Relaxed structures from a DFT study of these cases:
- MoCl5 adsorbed on a full inhibitor layer of butanethiol (bound by BuSH + OH* → C4H9S* + H2O; 3.1 per nm²) on amorphous Ta2O5 with 4.7 OH per nm²
- the reaction [C4H9S]* + MoCl5 → Cl* + [C4H9S]MoCl4 at a full inhibitor layer of butanethiol (bound by BuSH + OH* → C4H9S* + H2O; 3.1 per nm²) on amorphous Ta2O5 with 4.7 OH per nm²
- the reaction MoCl5 → MoCl4* + Cl* at a full inhibitor layer of butanethiol (bound by BuSH + OH* → C4H9S* + H2O; 3.1 per nm²) on amorphous Ta2O5 with 4.7 OH per nm²
- the reaction O-H* + MoCl5 → O-MoCl4* + HCl at a full inhibitor layer of butanethiol (bound by BuSH + OH* → C4H9S* + H2O; 3.1 per nm²) on amorphous Ta2O5 with 4.7 OH per nm²
- MoCl5 adsorbed on a full inhibitor layer of butanethiol (bound by BuSH + OH* → C4H9S* + H2O; 3.1 per nm²), less one molecule per cell, on amorphous Ta2O5 with 4.7 OH per nm²
- the reaction [C4H9S]* + MoCl5 → Cl* + [C4H9S]MoCl4 at a full inhibitor layer of butanethiol (bound by BuSH + OH* → C4H9S* + H2O; 3.1 per nm²), less one molecule per cell, on amorphous Ta2O5 with 4.7 OH per nm²
- the reaction MoCl5 → MoCl4* + Cl* at a full inhibitor layer of butanethiol (bound by BuSH + OH* → C4H9S* + H2O; 3.1 per nm²), less one molecule per cell, on amorphous Ta2O5 with 4.7 OH per nm²
- the reaction O-H* + MoCl5 → O-MoCl4* + HCl at a full inhibitor layer of butanethiol (bound by BuSH + OH* → C4H9S* + H2O; 3.1 per nm²), less one molecule per cell, on amorphous Ta2O5 with 4.7 OH per nm²

They can include metastable forms and reference structures, such as a clean host or a free molecule. Learned potentials proposed many of the starting structures, and made any amorphous part.

A slab (C16Cl5H44MoO62S4Ta24, net moment 3 μB), relaxed in r2SCAN+rVV10 with the first 49 atoms held:
156
Lattice="11.1278 0 0 -0.443 11.4116 0 0 0 30" pbc="T T F"
H 3.724 9.519 6
H 2.882 7.387 6.176
O 2.842 9.295 6.318
O 2.924 6.495 6.567
H 0.595 9.244 6.573
H 1.854 0.684 7.546
O 0.745 9.534 7.479
H 6.773 5.905 7.679
O 9.882 7.999 7.74
O 7.698 6.181 7.752
O 4.599 10.291 7.785
O 2.536 0.328 8.125
O 4.84 5.154 8.054
Ta 2.679 9.712 8.248
Ta 3.183 6.081 8.387
O 7.596 0.341 8.471
O 9.711 10.951 8.577
H 5.228 4.593 8.747
O 1.61 5.16 8.701
O 10.525 2.332 8.774
O 10.202 5.142 8.752
Ta 9.133 6.652 8.841
O 3.209 7.957 8.753
Ta 5.841 0.005 9.033
O 1.934 2.64 8.963
Ta 10.502 9.309 9.037
O 4.866 1.625 9.154
Ta 9.224 1.087 9.33
Ta 0.371 3.85 9.551
O 7.918 2.576 9.663
O 1.227 9.525 9.707
Ta 3.028 1.444 9.814
O 8.508 8.423 9.819
O 3.427 10.754 9.916
O -0.254 7.551 10.129
O 3.652 5.793 10.381
O 8.093 5.995 10.474
O 5.946 4.169 10.618
O 5.814 10.594 10.649
Ta 7.89 4.029 10.814
O 9.86 3.814 10.904
O 9.649 0.663 11.041
O 5.704 8.032 10.97
O 10.435 9.963 11.014
O 1.763 1.004 11.234
O 3.557 2.826 11.165
O 1.224 3.877 11.188
Ta 7.494 7.897 11.373
O 2.809 8.551 11.393
Ta 0.805 8.461 11.541
Ta 4.334 4.615 11.552
Ta 4.376 9.514 11.593
Ta 0.189 0.01 12.239
O 1.263 6.755 12.385
O -0.062 2.038 12.518
O 7.727 9.371 12.485
O 3.743 11.125 12.537
O 7.998 3.524 12.592
Ta 1.946 2.69 12.701
O 1.006 10.01 12.71
O 10.278 8.09 12.77
O 5.369 5.551 12.872
Ta 10.033 3.578 12.991
O 2.937 4.566 12.969
O 9.995 5.426 12.96
O 7.731 6.793 12.978
O 4.851 8.959 13.356
O 3.531 2.184 13.629
O 9.628 11.125 13.663
O 1.528 0.862 13.771
O 0.791 3.909 13.834
Ta 1.707 5.815 13.95
Ta 3.356 0.274 14.083
Ta 9.667 6.967 14.085
Ta 8.191 10.094 14.244
Ta 6.503 5.958 14.319
O 3.028 7.127 14.306
O 6.582 11.008 14.398
O 9.42 3.128 14.743
O 0.17 6.573 14.937
O 8.622 8.39 14.952
O 2.832 9.925 14.958
O 8.339 5.621 15.129
Ta 4.073 8.502 15.078
O 6.224 4.333 15.262
O 5.706 7.277 15.265
O 4.676 0.726 15.412
Ta 7.956 3.697 15.81
O 7.263 1.974 16.006
H 2.205 2.228 16.125
Ta 6.346 0.293 16.17
S 2.613 4.993 16.214
H 0.468 2.028 16.252
O 5.197 9.708 16.395
H 0.283 4.523 16.593
S 8.343 10.837 16.689
H 1.113 11.251 16.727
C 1.396 2.013 16.837
C 1.171 4.51 17.228
S 3.22 7.379 17.212
H 7.883 8.535 17.216
H 4.916 9.591 17.333
H 10.415 8.961 17.377
C 1.601 0.644 17.468
H 5.111 5.949 17.482
C 8.333 9.358 17.774
C 1.369 3.141 17.86
O 5.976 0.47 17.976
H 2.564 0.575 17.979
S 8.545 4.162 18.01
H 1.055 5.294 17.98
C 4.642 6.689 18.133
H 0.822 0.433 18.206
C 9.739 9.024 18.239
H 9.507 1.956 18.274
H 9.526 6.889 18.328
H 5.348 7.504 18.308
H 7.754 1.937 18.538
H 2.291 3.131 18.452
H 0.544 2.98 18.567
H 7.686 9.608 18.617
H 5.03 11.386 18.668
C 8.676 2.467 18.766
H 0.806 7.493 18.922
H 10.115 9.837 18.869
C 9.774 7.709 19.012
H 3.366 5.376 19.261
Cl 3.903 9.835 19.295
C 4.191 6.075 19.445
H 5.653 4.497 19.503
C 0.001 7.46 19.66
H 8.992 7.714 19.779
C 5.335 5.335 20.134
H 3.8 6.863 20.096
H 6.199 6.005 20.217
H 0.032 6.488 20.157
C 8.88 2.544 20.265
H 9.952 0.682 20.403
H 0.224 8.221 20.411
H 8.205 0.512 20.458
H 9.76 3.147 20.512
H 8.015 3.029 20.728
C 9.039 1.126 20.817
Cl 6.592 8.897 20.991
Cl 5.227 0.96 21.208
H 4.087 4.149 21.456
C 4.939 4.832 21.515
Mo 4.805 10.139 21.659
H 5.757 4.294 21.996
H 4.657 5.663 22.165
C 9.08 1.091 22.337
Cl 2.93 9.065 22.309
H 9.194 0.07 22.702
H 9.911 1.685 22.723
H 8.153 1.485 22.759
Cl 5.623 10.424 23.785

A slab (C16Cl5H44MoO62S4Ta24, net moment 1 μB), relaxed in r2SCAN+rVV10 with the first 49 atoms held:
156
Lattice="11.1278 0 0 -0.443 11.4116 0 0 0 30" pbc="T T F"
H 3.724 9.519 6
H 2.882 7.387 6.176
O 2.842 9.295 6.318
O 2.924 6.495 6.567
H 0.595 9.244 6.573
H 1.854 0.684 7.546
O 0.745 9.534 7.479
H 6.773 5.905 7.679
O 9.882 7.999 7.74
O 7.698 6.181 7.752
O 4.599 10.291 7.785
O 2.536 0.328 8.125
O 4.84 5.154 8.054
Ta 2.679 9.712 8.248
Ta 3.183 6.081 8.387
O 7.596 0.341 8.471
O 9.711 10.951 8.577
H 5.228 4.593 8.747
O 1.61 5.16 8.701
O 10.525 2.332 8.774
O 10.202 5.142 8.752
Ta 9.133 6.652 8.841
O 3.209 7.957 8.753
Ta 5.841 0.005 9.033
O 1.934 2.64 8.963
Ta 10.502 9.309 9.037
O 4.866 1.625 9.154
Ta 9.224 1.087 9.33
Ta 0.371 3.85 9.551
O 7.918 2.576 9.663
O 1.227 9.525 9.707
Ta 3.028 1.444 9.814
O 8.508 8.423 9.819
O 3.427 10.754 9.916
O -0.254 7.551 10.129
O 3.652 5.793 10.381
O 8.093 5.995 10.474
O 5.946 4.169 10.618
O 5.814 10.594 10.649
Ta 7.89 4.029 10.814
O 9.86 3.814 10.904
O 9.649 0.663 11.041
O 5.704 8.032 10.97
O 10.435 9.963 11.014
O 1.763 1.004 11.234
O 3.557 2.826 11.165
O 1.224 3.877 11.188
Ta 7.494 7.897 11.373
O 2.809 8.551 11.393
Ta 4.323 4.608 11.557
Ta 0.806 8.431 11.562
Ta 4.37 9.513 11.565
Ta -0.231 11.395 12.24
O 1.321 6.801 12.508
O 7.641 9.38 12.519
O 3.799 11.15 12.52
O -0.048 2.019 12.584
O 7.984 3.49 12.565
Ta 1.946 2.714 12.7
O 10.237 8.05 12.722
O 1.012 9.982 12.713
O 5.368 5.511 12.904
Ta 9.993 3.569 12.987
O 2.905 4.61 12.95
O 9.922 5.4 13.045
O 7.695 6.805 13.023
O 4.84 8.914 13.299
O 3.61 2.273 13.575
O 9.675 10.979 13.636
O 1.649 0.874 13.777
O 0.772 3.928 13.844
Ta 3.506 0.386 14.071
Ta 1.705 5.793 14.085
Ta 9.633 7.031 14.121
Ta 8.106 10.18 14.236
O 7.433 0.303 14.286
Ta 6.507 5.896 14.34
O 2.95 7.18 14.628
O 9.259 3.101 14.711
O 0.133 6.604 14.948
O 8.666 8.476 14.989
O 3.062 10.074 14.992
Ta 4.15 8.529 15.071
O 6.395 4.187 15.175
O 8.353 5.692 15.24
O 4.921 0.86 15.339
O 5.612 7.108 15.353
O 6.112 9.724 15.506
H 3.041 2.619 15.676
H 1.312 2.84 15.994
Ta 8.093 3.82 15.992
Ta 6.614 0.507 16.07
S 2.604 4.864 16.242
H 6.405 9.201 16.268
C 2.316 3.067 16.355
O 7.275 2.216 16.582
S 8.622 11.116 16.579
H 2.807 0.477 17.056
Cl 10.183 3.572 17.378
H 1.15 0.868 17.498
S 3.797 8.74 17.493
H 8.897 8.923 17.53
C 2.529 2.504 17.745
H 4.426 6.424 17.652
O 5.603 11.255 17.738
C 2.196 1.016 17.794
C 8.606 9.893 17.936
H 5.053 10.457 17.917
H 3.573 2.65 18.044
H 5.205 4.216 18.192
S 7.417 5.018 18.218
H 7.581 9.837 18.314
Cl 10.294 6.587 18.359
C 4.248 7.204 18.39
H 1.913 3.043 18.471
H 10.582 10.277 18.686
H 6.315 2.985 18.832
H 2.185 6.762 18.767
C 6.027 4.038 18.893
H 5.177 7.394 18.935
C 9.548 10.358 19.039
H 9.813 0.009 19.239
C 2.447 0.415 19.169
H 1.785 10.758 19.18
C 3.118 6.818 19.335
H 3.493 0.541 19.461
Mo 9.503 4.773 19.518
H 3.306 5.801 19.696
H 1.824 0.901 19.926
Cl 8.665 2.711 20.143
H 9.53 8.504 20.135
H 3.629 3.705 20.182
H 2.808 8.779 20.158
C 5.659 4.432 20.311
C 9.371 9.571 20.33
Cl 0.412 4.135 20.377
H 5.398 5.494 20.354
C 2.957 7.757 20.523
H 8.333 9.666 20.67
H 4.779 2.527 20.779
C 4.5 3.586 20.833
H 0.855 7.366 20.873
H 6.523 4.294 20.966
H 3.891 7.772 21.1
H 0.232 9.942 21.108
Cl 8.838 5.999 21.286
C 1.798 7.359 21.426
C 10.32 10.048 21.421
H 10.15 11.103 21.649
H 1.932 6.349 21.821
C 4.131 3.957 22.262
H 3.857 5.012 22.331
H 1.694 8.041 22.271
H 10.19 9.476 22.342
H 3.283 3.369 22.617
H 4.969 3.786 22.941

A slab (C16Cl5H44MoO62S4Ta24, net moment 1 μB), relaxed in r2SCAN+rVV10 with the first 49 atoms held:
156
Lattice="11.1278 0 0 -0.443 11.4116 0 0 0 30" pbc="T T F"
H 3.724 9.519 6
H 2.882 7.387 6.176
O 2.842 9.295 6.318
O 2.924 6.495 6.567
H 0.595 9.244 6.573
H 1.854 0.684 7.546
O 0.745 9.534 7.479
H 6.773 5.905 7.679
O 9.882 7.999 7.74
O 7.698 6.181 7.752
O 4.599 10.291 7.785
O 2.536 0.328 8.125
O 4.84 5.154 8.054
Ta 2.679 9.712 8.248
Ta 3.183 6.081 8.387
O 7.596 0.341 8.471
O 9.711 10.951 8.577
H 5.228 4.593 8.747
O 1.61 5.16 8.701
O 10.525 2.332 8.774
O 10.202 5.142 8.752
Ta 9.133 6.652 8.841
O 3.209 7.957 8.753
Ta 5.841 0.005 9.033
O 1.934 2.64 8.963
Ta 10.502 9.309 9.037
O 4.866 1.625 9.154
Ta 9.224 1.087 9.33
Ta 0.371 3.85 9.551
O 7.918 2.576 9.663
O 1.227 9.525 9.707
Ta 3.028 1.444 9.814
O 8.508 8.423 9.819
O 3.427 10.754 9.916
O -0.254 7.551 10.129
O 3.652 5.793 10.381
O 8.093 5.995 10.474
O 5.946 4.169 10.618
O 5.814 10.594 10.649
Ta 7.89 4.029 10.814
O 9.86 3.814 10.904
O 9.649 0.663 11.041
O 5.704 8.032 10.97
O 10.435 9.963 11.014
O 1.763 1.004 11.234
O 3.557 2.826 11.165
O 1.224 3.877 11.188
Ta 7.494 7.897 11.373
O 2.809 8.551 11.393
Ta 4.321 4.608 11.558
Ta 0.806 8.425 11.563
Ta 4.368 9.514 11.563
Ta -0.228 11.392 12.242
O 1.322 6.803 12.511
O 7.639 9.381 12.522
O 3.804 11.155 12.516
O -0.048 2.017 12.584
O 7.987 3.483 12.564
Ta 1.946 2.716 12.7
O 10.23 8.047 12.713
O 1.008 9.978 12.716
O 2.9 4.613 12.944
O 5.363 5.508 12.909
Ta 9.993 3.566 12.986
O 9.917 5.396 13.039
O 7.688 6.8 13.021
O 4.838 8.915 13.297
O 3.609 2.28 13.578
O 9.678 10.985 13.648
O 1.651 0.874 13.774
O 0.769 3.928 13.842
Ta 3.51 0.391 14.068
Ta 1.709 5.791 14.093
Ta 9.631 7.027 14.112
Ta 8.108 10.186 14.236
O 7.441 0.307 14.3
Ta 6.502 5.895 14.343
O 2.953 7.178 14.633
O 9.265 3.102 14.718
O 0.13 6.602 14.941
O 8.658 8.469 14.971
O 3.057 10.076 14.976
Ta 4.149 8.532 15.068
O 6.395 4.18 15.172
O 8.351 5.689 15.24
O 4.92 0.862 15.341
O 5.608 7.106 15.358
O 6.087 9.724 15.507
H 2.933 2.579 15.663
H 1.227 2.883 16.026
Ta 8.092 3.818 15.989
Ta 6.608 0.505 16.081
S 2.615 4.849 16.228
H 6.383 9.205 16.269
C 2.249 3.066 16.357
O 7.289 2.207 16.587
S 8.58 11.024 16.641
H 2.657 0.462 17.051
H 8.596 8.718 17.289
H 1.033 0.913 17.549
Cl 10.119 3.577 17.451
S 3.765 8.783 17.479
C 2.476 2.501 17.743
H 4.325 6.454 17.718
O 5.571 11.275 17.749
C 2.092 1.026 17.808
C 8.417 9.644 17.837
H 5.005 10.486 17.92
H 3.531 2.611 18.017
H 5.186 4.184 18.158
S 7.364 5.056 18.192
Cl 10.257 6.657 18.203
H 7.387 9.662 18.207
C 4.156 7.264 18.426
H 1.895 3.064 18.48
H 10.412 9.736 18.648
H 2.07 6.919 18.76
H 6.313 3.027 18.897
C 5.991 4.071 18.891
H 5.078 7.448 18.984
C 9.378 9.79 19.006
C 2.368 0.424 19.178
H 9.941 0.512 19.25
H 1.615 10.79 19.223
H 3.435 0.465 19.412
C 2.989 6.952 19.354
Mo 9.43 4.964 19.503
H 9.228 8.911 19.648
H 3.117 5.941 19.755
C 9.171 11.054 19.83
H 1.831 0.974 19.955
H 8.098 11.198 20.006
H 3.561 3.78 20.072
H 2.874 8.965 20.094
H 5.304 5.6 20.242
Cl 8.631 2.959 20.323
Cl 0.36 4.361 20.343
C 5.569 4.54 20.272
C 2.844 7.948 20.499
H 0.685 7.891 20.644
H 4.671 2.67 20.846
C 4.385 3.726 20.789
H 6.406 4.443 20.966
H -0.152 10.817 21.008
Cl 8.77 6.332 21.16
H 3.713 7.86 21.164
C 9.911 11.005 21.159
C 1.558 7.759 21.29
H 10.254 0.533 21.705
H 1.495 6.756 21.718
H 9.522 10.203 21.792
H 3.592 5.26 22.098
H 1.481 8.479 22.108
C 3.912 4.216 22.15
H 3.066 3.627 22.509
H 4.709 4.15 22.893

A slab (C16H44O62S4Ta24), relaxed in r2SCAN+rVV10 with the first 49 atoms held:
150
Lattice="11.1278 0 0 -0.443 11.4116 0 0 0 30" pbc="T T F"
H 3.724 9.519 6
H 2.882 7.387 6.176
O 2.842 9.295 6.318
O 2.924 6.495 6.567
H 0.595 9.244 6.573
H 1.854 0.684 7.546
O 0.745 9.534 7.479
H 6.773 5.905 7.679
O 9.882 7.999 7.74
O 7.698 6.181 7.752
O 4.599 10.291 7.785
O 2.536 0.328 8.125
O 4.84 5.154 8.054
Ta 2.679 9.712 8.248
Ta 3.183 6.081 8.387
O 7.596 0.341 8.471
O 9.711 10.951 8.577
H 5.228 4.593 8.747
O 1.61 5.16 8.701
O 10.525 2.332 8.774
O 10.202 5.142 8.752
Ta 9.133 6.652 8.841
O 3.209 7.957 8.753
Ta 5.841 0.005 9.033
O 1.934 2.64 8.963
Ta 10.502 9.309 9.037
O 4.866 1.625 9.154
Ta 9.224 1.087 9.33
Ta 0.371 3.85 9.551
O 7.918 2.576 9.663
O 1.227 9.525 9.707
Ta 3.028 1.444 9.814
O 8.508 8.423 9.819
O 3.427 10.754 9.916
O -0.254 7.551 10.129
O 3.652 5.793 10.381
O 8.093 5.995 10.474
O 5.946 4.169 10.618
O 5.814 10.594 10.649
Ta 7.89 4.029 10.814
O 9.86 3.814 10.904
O 9.649 0.663 11.041
O 5.704 8.032 10.97
O 10.435 9.963 11.014
O 1.763 1.004 11.234
O 3.557 2.826 11.165
O 1.224 3.877 11.188
Ta 7.494 7.897 11.373
O 2.809 8.551 11.393
Ta 4.313 4.606 11.553
Ta 0.804 8.423 11.562
Ta 4.366 9.515 11.557
Ta -0.221 11.395 12.233
O 1.314 6.809 12.504
O 7.641 9.388 12.513
O 3.787 11.165 12.517
O -0.052 2.028 12.586
O 8 3.5 12.591
Ta 1.942 2.724 12.708
O 10.22 8.056 12.702
O 1.012 9.98 12.714
O 2.895 4.617 12.928
O 5.354 5.513 12.89
Ta 9.999 3.573 13.01
O 9.963 5.403 12.995
O 7.686 6.796 12.993
O 4.831 8.943 13.295
O 3.583 2.291 13.632
O 9.696 10.988 13.653
O 1.64 0.871 13.773
O 0.791 3.921 13.87
Ta 3.499 0.391 14.071
Ta 1.699 5.792 14.091
Ta 9.623 7.014 14.087
Ta 8.129 10.179 14.22
O 7.459 0.296 14.29
Ta 6.48 5.912 14.323
O 2.935 7.224 14.576
O 9.382 3.171 14.809
O 0.108 6.587 14.947
O 8.648 8.45 14.949
O 3.031 10.096 15.047
O 8.326 5.673 15.149
Ta 4.126 8.555 15.057
O 4.924 0.858 15.331
O 6.296 4.249 15.253
O 5.618 7.164 15.301
O 6.07 9.733 15.482
H 2.356 2.644 15.764
Ta 8.02 3.81 15.933
Ta 6.599 0.454 16.063
S 2.719 4.991 16.173
H 6.341 9.209 16.25
O 7.317 2.151 16.525
C 2.192 3.3 16.62
S 8.57 10.931 16.663
H 1.12 3.303 16.833
H 7.884 8.665 17.151
H 2.974 0.7 17.365
H 4.934 6.376 17.449
H 10.361 8.706 17.395
S 3.926 8.561 17.523
H 4.061 2.896 17.588
C 8.371 9.452 17.732
O 5.568 11.216 17.732
C 2.991 2.807 17.816
H 5.048 10.401 17.921
S 8.547 4.612 18.088
C 2.675 1.362 18.188
C 4.784 7.101 18.246
C 9.703 8.924 18.243
H 1.592 1.24 18.304
H 6.358 3.69 18.609
H 5.762 7.431 18.612
H 7.719 9.753 18.556
H 2.798 3.46 18.674
H 9.504 7.963 18.734
H 10.629 10.803 18.726
H 2.972 6.229 18.965
H 1.275 9.046 18.973
C 7.318 3.699 19.128
H 7.664 2.669 19.223
C 10.405 9.854 19.224
H 4.465 1.11 19.38
C 3.957 6.491 19.365
C 3.39 0.935 19.464
H 4.435 5.543 19.648
H 2.802 11.284 19.666
C 0.557 9.241 19.774
H 9.719 10.09 20.046
H 3.019 1.499 20.324
H 6.874 5.424 20.327
H 0.351 8.29 20.273
H 3.37 8.327 20.311
C 7.181 4.382 20.476
H 1.035 9.9 20.502
C 3.807 7.366 20.601
H 5.197 3.628 20.839
H 8.154 4.411 20.977
H 4.799 7.589 21.012
H 1.932 6.52 21.271
C 6.161 3.669 21.36
H 6.471 2.629 21.505
C 2.935 6.707 21.661
H 3.35 5.743 21.97
H 5.683 5.396 22.579
H 2.838 7.33 22.551
C 5.996 4.357 22.708
H 5.247 3.856 23.323
H 6.937 4.363 23.262

A slab (C16H44O62S4Ta24), relaxed in r2SCAN+rVV10 with the first 49 atoms held:
150
Lattice="11.1278 0 0 -0.443 11.4116 0 0 0 30" pbc="T T F"
H 3.724 9.519 6
H 2.882 7.387 6.176
O 2.842 9.295 6.318
O 2.924 6.495 6.567
H 0.595 9.244 6.573
H 1.854 0.684 7.546
O 0.745 9.534 7.479
H 6.773 5.905 7.679
O 9.882 7.999 7.74
O 7.698 6.181 7.752
O 4.599 10.291 7.785
O 2.536 0.328 8.125
O 4.84 5.154 8.054
Ta 2.679 9.712 8.248
Ta 3.183 6.081 8.387
O 7.596 0.341 8.471
O 9.711 10.951 8.577
H 5.228 4.593 8.747
O 1.61 5.16 8.701
O 10.525 2.332 8.774
O 10.202 5.142 8.752
Ta 9.133 6.652 8.841
O 3.209 7.957 8.753
Ta 5.841 0.005 9.033
O 1.934 2.64 8.963
Ta 10.502 9.309 9.037
O 4.866 1.625 9.154
Ta 9.224 1.087 9.33
Ta 0.371 3.85 9.551
O 7.918 2.576 9.663
O 1.227 9.525 9.707
Ta 3.028 1.444 9.814
O 8.508 8.423 9.819
O 3.427 10.754 9.916
O -0.254 7.551 10.129
O 3.652 5.793 10.381
O 8.093 5.995 10.474
O 5.946 4.169 10.618
O 5.814 10.594 10.649
Ta 7.89 4.029 10.814
O 9.86 3.814 10.904
O 9.649 0.663 11.041
O 5.704 8.032 10.97
O 10.435 9.963 11.014
O 1.763 1.004 11.234
O 3.557 2.826 11.165
O 1.224 3.877 11.188
Ta 7.494 7.897 11.373
O 2.809 8.551 11.393
Ta 4.314 4.611 11.556
Ta 0.804 8.421 11.565
Ta 4.367 9.514 11.562
Ta -0.224 11.394 12.232
O 1.31 6.814 12.514
O 7.643 9.39 12.503
O 3.777 11.157 12.53
O -0.043 2.027 12.576
O 7.994 3.503 12.586
Ta 1.948 2.718 12.705
O 10.216 8.058 12.708
O 1.011 9.978 12.717
O 2.903 4.611 12.94
O 5.357 5.537 12.876
Ta 10.003 3.571 12.993
O 9.938 5.403 13.025
O 7.697 6.801 13.001
O 4.837 8.94 13.301
O 3.572 2.271 13.649
O 9.677 10.992 13.627
O 1.625 0.863 13.782
O 0.777 3.933 13.838
Ta 3.478 0.371 14.083
Ta 1.695 5.788 14.106
Ta 9.618 7.028 14.097
Ta 8.114 10.185 14.213
O 7.415 0.284 14.267
Ta 6.487 5.907 14.317
O 2.972 7.17 14.598
O 9.372 3.111 14.772
O 0.109 6.612 14.947
O 8.645 8.472 14.966
O 3.021 10.058 15.046
Ta 4.136 8.534 15.062
O 6.3 4.238 15.21
O 8.322 5.675 15.193
O 5.63 7.155 15.3
O 4.893 0.822 15.364
O 6.123 9.72 15.491
H 1.419 2.814 15.787
Ta 8.032 3.784 15.894
Ta 6.589 0.445 16.054
S 2.55 4.913 16.225
H 6.397 9.184 16.248
O 7.285 2.152 16.501
S 8.644 11.084 16.578
C 1.669 3.377 16.686
H 10.52 8.88 16.86
H 1.694 0.631 16.971
H 3.49 2.35 17.175
H 0.724 3.664 17.158
H 8.067 8.87 17.359
S 4.001 8.526 17.527
C 2.505 2.521 17.624
H 5.961 7.112 17.721
C 8.72 9.669 17.724
O 5.632 11.181 17.739
H 0.749 6.948 17.788
C 1.834 1.181 17.912
H 4.454 6.199 17.852
C 10.139 9.139 17.853
H 5.145 10.338 17.906
S 8.756 4.489 18.023
C 4.969 7.102 18.18
H -0.336 9.929 18.238
H 0.822 1.353 18.3
H 9.129 2.114 18.379
H 9.457 7.182 18.401
H 3.645 0.16 18.508
H 2.681 3.061 18.561
H 8.329 10.015 18.683
C 0.441 7.267 18.787
C 10.191 7.913 18.757
C 2.637 0.335 18.89
H 6.694 2.536 18.912
C 8.8 2.933 19.02
H 1.734 10.771 19.06
H 1.2 7.964 19.153
H 0.451 6.386 19.433
C 7.469 2.617 19.678
C 5.09 7.163 19.694
H 6.965 8.197 19.719
H 7.857 0.51 19.797
H 9.58 3.114 19.763
H 9.878 8.193 19.77
H 2.731 0.839 19.855
H 5.574 9.254 19.887
H 5.508 6.202 20.022
H 4.094 7.239 20.143
C 5.984 8.288 20.199
H 5.441 0.8 20.267
H 7.18 3.443 20.337
C 7.529 1.312 20.467
C 6.175 0.947 21.061
H 8.282 1.393 21.259
H 6.229 0.025 21.644
H 5.808 1.738 21.72
C 6.152 8.272 21.712
H 6.583 7.326 22.048
H 6.809 9.075 22.05
H 5.189 8.394 22.214

A slab (C16H44O62S4Ta24), relaxed in r2SCAN+rVV10 with the first 49 atoms held:
150
Lattice="11.1278 0 0 -0.443 11.4116 0 0 0 30" pbc="T T F"
H 3.724 9.519 6
H 2.882 7.387 6.176
O 2.842 9.295 6.318
O 2.924 6.495 6.567
H 0.595 9.244 6.573
H 1.854 0.684 7.546
O 0.745 9.534 7.479
H 6.773 5.905 7.679
O 9.882 7.999 7.74
O 7.698 6.181 7.752
O 4.599 10.291 7.785
O 2.536 0.328 8.125
O 4.84 5.154 8.054
Ta 2.679 9.712 8.248
Ta 3.183 6.081 8.387
O 7.596 0.341 8.471
O 9.711 10.951 8.577
H 5.228 4.593 8.747
O 1.61 5.16 8.701
O 10.525 2.332 8.774
O 10.202 5.142 8.752
Ta 9.133 6.652 8.841
O 3.209 7.957 8.753
Ta 5.841 0.005 9.033
O 1.934 2.64 8.963
Ta 10.502 9.309 9.037
O 4.866 1.625 9.154
Ta 9.224 1.087 9.33
Ta 0.371 3.85 9.551
O 7.918 2.576 9.663
O 1.227 9.525 9.707
Ta 3.028 1.444 9.814
O 8.508 8.423 9.819
O 3.427 10.754 9.916
O -0.254 7.551 10.129
O 3.652 5.793 10.381
O 8.093 5.995 10.474
O 5.946 4.169 10.618
O 5.814 10.594 10.649
Ta 7.89 4.029 10.814
O 9.86 3.814 10.904
O 9.649 0.663 11.041
O 5.704 8.032 10.97
O 10.435 9.963 11.014
O 1.763 1.004 11.234
O 3.557 2.826 11.165
O 1.224 3.877 11.188
Ta 7.494 7.897 11.373
O 2.809 8.551 11.393
Ta 4.314 4.609 11.554
Ta 0.806 8.422 11.562
Ta 4.368 9.516 11.559
Ta -0.22 11.394 12.232
O 1.303 6.809 12.508
O 7.644 9.388 12.513
O 3.776 11.163 12.521
O -0.047 2.025 12.576
O 7.994 3.501 12.587
Ta 1.944 2.722 12.71
O 10.217 8.053 12.707
O 1.007 9.975 12.718
O 2.902 4.609 12.944
O 5.356 5.528 12.876
Ta 10.001 3.564 13.001
O 9.951 5.395 13.013
O 7.697 6.793 12.993
O 4.858 8.959 13.291
O 3.579 2.274 13.637
O 9.688 10.993 13.647
O 1.63 0.859 13.767
O 0.782 3.918 13.861
Ta 3.488 0.382 14.076
Ta 1.704 5.797 14.099
Ta 9.622 7.014 14.091
Ta 8.128 10.179 14.222
O 7.442 0.28 14.326
Ta 6.493 5.9 14.312
O 3.01 7.172 14.516
O 9.364 3.103 14.778
O 0.111 6.592 14.944
Ta 4.141 8.543 15.049
O 8.648 8.454 14.954
O 3.028 10.062 15.028
O 6.289 4.221 15.206
O 8.319 5.653 15.166
O 4.915 0.83 15.344
O 5.646 7.157 15.29
O 6.063 9.712 15.514
H 2.047 2.073 15.918
Ta 8.006 3.761 15.897
Ta 6.573 0.427 16.1
S 2.581 5.022 16.249
H 6.351 9.174 16.265
H 0.458 3.87 16.439
H 0.915 11.051 16.514
O 7.311 2.126 16.562
S 8.58 10.948 16.654
C 1.941 2.391 16.961
C 1.412 3.815 16.967
H -0.006 1.538 17.28
H 4.972 6.335 17.336
H 7.925 8.705 17.31
H 2.942 2.359 17.404
S 3.892 8.478 17.506
H 9.623 9.02 17.553
C 1.003 11.39 17.55
C 1.007 1.429 17.685
C 8.629 9.448 17.699
O 5.512 11.174 17.752
H 4.999 10.351 17.923
H 2.044 11.256 17.86
H 1.234 4.148 17.994
S 8.69 4.626 17.977
C 4.847 7.046 18.149
H 0.39 10.722 18.159
H 5.836 7.403 18.451
H 9.143 2.316 18.567
H 0.953 1.712 18.744
H 5.098 4.495 18.846
H 3.138 6.073 18.974
C 8.73 3.164 19.111
C 8.359 9.729 19.165
C 4.142 6.36 19.303
H 7.359 10.161 19.274
H 7.696 2.933 19.376
H 7.849 7.671 19.54
H 9.067 10.478 19.536
C 4.916 5.115 19.732
H 9.502 8.075 19.938
H 10.581 3.75 20.028
C 8.474 8.45 19.992
H 5.904 5.411 20.106
H 4.023 7.045 20.149
C 9.564 3.485 20.339
H 3.224 3.938 20.391
H 8.884 5.503 20.629
C 4.178 4.299 20.784
H 9.65 2.56 20.924
H 4.758 3.428 21.095
C 8.989 4.587 21.219
C 8.066 8.652 21.444
H 7.977 4.305 21.532
H 7.029 8.991 21.512
H 3.965 4.896 21.673
H 8.693 9.403 21.929
H 8.153 7.726 22.014
H 10.86 5.173 22.142
C 9.857 4.859 22.44
H 9.96 3.963 23.057
H 9.435 5.647 23.066
